Relaxed structures: Cmcm ScSi(001) on Pnma TiSi(210)

5 cells of ScSi(001) on 2 of TiSi(210), with [010] along [001]; the film is strained by +0.9% and −2.3% in the plane and +1.0% along its normal. The learned potential PET-MAD placed the film on the substrate, for up to three pairs of terminations. DFT then relaxed up to 6 Å on each side of the interface, with the rest of the substrate held and the rest of the film rigid, and the same atoms of each slab alone.

The interface (35 Sc, 75 Si and 40 Ti atoms), relaxed in r2SCAN+rVV10:
150
Lattice="-9.9762 0 0 -4.9881 -9.7399 0 0 0 38.4" pbc="T T F"
Si -9.239 -8.072 7.364
Si -4.251 -8.072 7.364
Si -8.221 -3.202 7.363
Si -3.233 -3.202 7.363
Ti -8.096 -5.707 7.803
Ti -3.108 -5.707 7.803
Ti -9.363 -0.839 7.801
Ti -4.375 -0.839 7.801
Si -10.641 -6.307 8.076
Si -5.653 -6.307 8.076
Si -6.817 -1.437 8.075
Si -1.829 -1.437 8.075
Ti -11.823 -8.601 8.22
Ti -6.835 -8.601 8.22
Ti -10.624 -3.73 8.222
Ti -5.636 -3.73 8.222
Si -9.316 -5.402 9.946
Si -4.328 -5.402 9.946
Si -8.144 -0.532 9.944
Si -3.156 -0.532 9.944
Ti -9.322 -7.963 10.032
Ti -4.334 -7.963 10.032
Ti -8.137 -3.093 10.032
Ti -3.149 -3.093 10.032
Ti -11.856 -5.988 10.543
Ti -6.868 -5.988 10.543
Ti -5.604 -1.117 10.543
Ti -0.616 -1.117 10.543
Si -11.721 -8.537 10.722
Si -6.733 -8.537 10.722
Si -10.726 -3.667 10.723
Si -5.738 -3.667 10.723
Si -13.192 -7.619 12.338
Si -8.204 -7.619 12.338
Si -9.254 -2.749 12.338
Si -4.266 -2.749 12.338
Ti -9.337 -5.315 12.484
Ti -4.349 -5.315 12.484
Ti -8.121 -0.445 12.484
Ti -3.133 -0.445 12.484
Ti -10.616 -8.191 12.975
Ti -5.627 -8.191 12.975
Ti -6.843 -3.321 12.975
Ti -1.855 -3.321 12.975
Si -11.743 -5.891 13.105
Si -6.753 -5.888 13.121
Si -5.715 -1.016 13.143
Si -0.713 -1.013 13.107
Si -8.205 -4.936 14.723
Si -3.225 -4.925 14.689
Si -9.254 -0.075 14.772
Si -4.272 -0.066 14.78
Ti -13.106 -7.494 14.919
Ti -8.093 -7.501 14.902
Ti -9.377 -2.634 14.892
Ti -4.362 -2.616 14.925
Ti -10.601 -5.484 15.386
Ti -5.616 -5.516 15.436
Ti -1.869 -0.649 15.352
Si -10.672 -8.061 15.531
Si -6.809 -3.198 15.508
Ti -6.861 -0.626 15.48
Si -5.67 -8.08 15.566
Si -1.819 -3.197 15.562
Ti -3.159 -4.885 17.111
Si -9.205 -7.125 17.231
Ti -8.095 -4.837 17.216
Si -8.243 -2.312 17.22
Ti -9.44 -9.655 17.346
Ti -9.401 -0.043 17.341
Si -4.244 -7.183 17.371
Si -3.272 -2.325 17.387
Ti -11.787 -7.714 17.722
Ti -5.673 -2.823 17.692
Ti -6.783 -7.716 17.817
Ti -10.701 -2.832 17.877
Si -1.945 -0.479 17.855
Si -10.711 -5.423 17.958
Si -5.646 -5.322 18.099
Si -6.921 -0.55 18.234
Si -10.664 -8.801 19.841
Si -0.604 -0.733 19.792
Sc -8.778 -6.643 19.912
Sc -8.415 -2.571 19.933
Sc -13.56 -8.566 19.965
Si -10.694 -4.469 20.045
Sc -3.599 -4.547 19.951
Sc -3.525 -0.87 20.031
Si -5.919 -6.573 20.066
Si -5.673 -2.668 20.153
Sc -11.369 -6.628 21.719
Si -9.17 -8.555 21.809
Sc -6.395 -8.588 21.782
Si -4.171 -6.588 21.777
Si -9.105 -4.621 21.799
Sc -1.357 -2.631 21.814
Si -9.127 -0.742 21.844
Sc -6.375 -4.622 21.901
Si -4.124 -2.716 21.894
Sc -6.376 -0.749 21.914
Sc -13.52 -8.536 23.665
Si -10.734 -8.522 23.68
Sc -8.544 -6.588 23.672
Si -5.736 -6.617 23.68
Sc -3.535 -4.674 23.7
Si -10.727 -4.647 23.653
Sc -8.536 -2.686 23.696
Si -5.729 -2.701 23.739
Sc -3.542 -0.723 23.689
Si -0.762 -0.739 23.684
Si -9.128 -8.526 25.542
Sc -6.348 -8.547 25.542
Sc -11.336 -6.599 25.542
Si -4.139 -6.578 25.542
Sc -6.348 -4.651 25.542
Si -9.128 -4.63 25.542
Sc -11.336 -2.703 25.542
Si -4.139 -2.682 25.542
Sc -6.348 -0.755 25.542
Si -9.128 -0.734 25.542
Sc -13.476 -8.534 27.37
Si -10.693 -8.54 27.367
Sc -8.488 -6.586 27.37
Si -5.705 -6.591 27.367
Si -10.693 -4.644 27.367
Sc -3.5 -4.638 27.37
Sc -8.488 -2.69 27.37
Si -5.705 -2.696 27.367
Sc -3.5 -0.742 27.37
Si -0.717 -0.748 27.367
Si -9.121 -8.533 29.217
Sc -6.318 -8.538 29.249
Sc -11.306 -6.59 29.249
Si -4.133 -6.585 29.217
Si -9.121 -4.637 29.217
Sc -6.318 -4.642 29.249
Sc -11.306 -2.694 29.249
Si -4.133 -2.689 29.217
Si -9.121 -0.741 29.217
Sc -6.318 -0.746 29.249
Sc -13.519 -8.535 31.019
Sc -8.531 -6.587 31.019
Sc -3.543 -4.639 31.019
Sc -8.531 -2.691 31.019
Sc -3.543 -0.743 31.019
Si -10.517 -8.537 31.13
Si -5.529 -6.589 31.13
Si -10.517 -4.641 31.13
Si -5.529 -2.693 31.13
Si -0.541 -0.745 31.13

The strained slab of Cmcm ScSi(001) alone (35 Sc and 35 Si atoms), relaxed in r2SCAN+rVV10:
70
Lattice="-9.9762 0 0 -4.9881 -9.7399 0 0 0 25.6" pbc="T T F"
Si -10.547 -8.555 7.147
Si -5.559 -6.607 7.147
Si -10.547 -4.659 7.147
Si -5.559 -2.711 7.147
Si -0.57 -0.763 7.147
Sc -13.548 -8.551 7.275
Sc -8.56 -6.603 7.275
Sc -3.571 -4.655 7.275
Sc -8.56 -2.707 7.275
Sc -3.572 -0.759 7.275
Sc -6.336 -8.551 9.05
Si -9.172 -8.547 9.071
Sc -11.324 -6.603 9.05
Si -4.184 -6.599 9.071
Si -9.172 -4.651 9.071
Sc -6.336 -4.655 9.05
Sc -11.324 -2.707 9.05
Si -4.184 -2.703 9.071
Si -9.172 -0.755 9.071
Sc -6.336 -0.759 9.05
Si -10.754 -8.555 10.948
Sc -13.524 -8.549 10.935
Sc -8.536 -6.601 10.935
Si -5.766 -6.607 10.948
Si -10.754 -4.659 10.948
Sc -3.548 -4.653 10.935
Sc -8.536 -2.705 10.935
Si -5.766 -2.711 10.948
Sc -3.548 -0.757 10.935
Si -0.778 -0.763 10.948
Sc -6.369 -8.56 12.802
Si -9.148 -8.539 12.802
Sc -11.357 -6.612 12.802
Si -4.16 -6.591 12.802
Sc -6.369 -4.664 12.802
Si -9.148 -4.643 12.802
Sc -11.357 -2.716 12.802
Si -4.16 -2.695 12.802
Sc -6.369 -0.768 12.802
Si -9.148 -0.747 12.802
Si -10.714 -8.553 14.627
Sc -13.497 -8.547 14.63
Sc -8.509 -6.599 14.63
Si -5.726 -6.605 14.627
Si -10.714 -4.657 14.627
Sc -3.521 -4.651 14.63
Sc -8.509 -2.703 14.63
Si -5.726 -2.709 14.627
Sc -3.521 -0.755 14.63
Si -0.738 -0.761 14.627
Sc -6.338 -8.551 16.509
Si -9.141 -8.546 16.477
Sc -11.326 -6.603 16.509
Si -4.153 -6.598 16.477
Si -9.141 -4.651 16.477
Sc -6.338 -4.655 16.509
Sc -11.326 -2.707 16.509
Si -4.153 -2.703 16.477
Si -9.141 -0.754 16.477
Sc -6.338 -0.759 16.509
Sc -13.54 -8.548 18.279
Sc -8.552 -6.6 18.279
Sc -3.563 -4.652 18.279
Sc -8.552 -2.704 18.279
Sc -3.563 -0.756 18.279
Si -10.538 -8.55 18.39
Si -5.55 -6.602 18.39
Si -10.538 -4.654 18.39
Si -5.55 -2.706 18.39
Si -0.561 -0.758 18.39
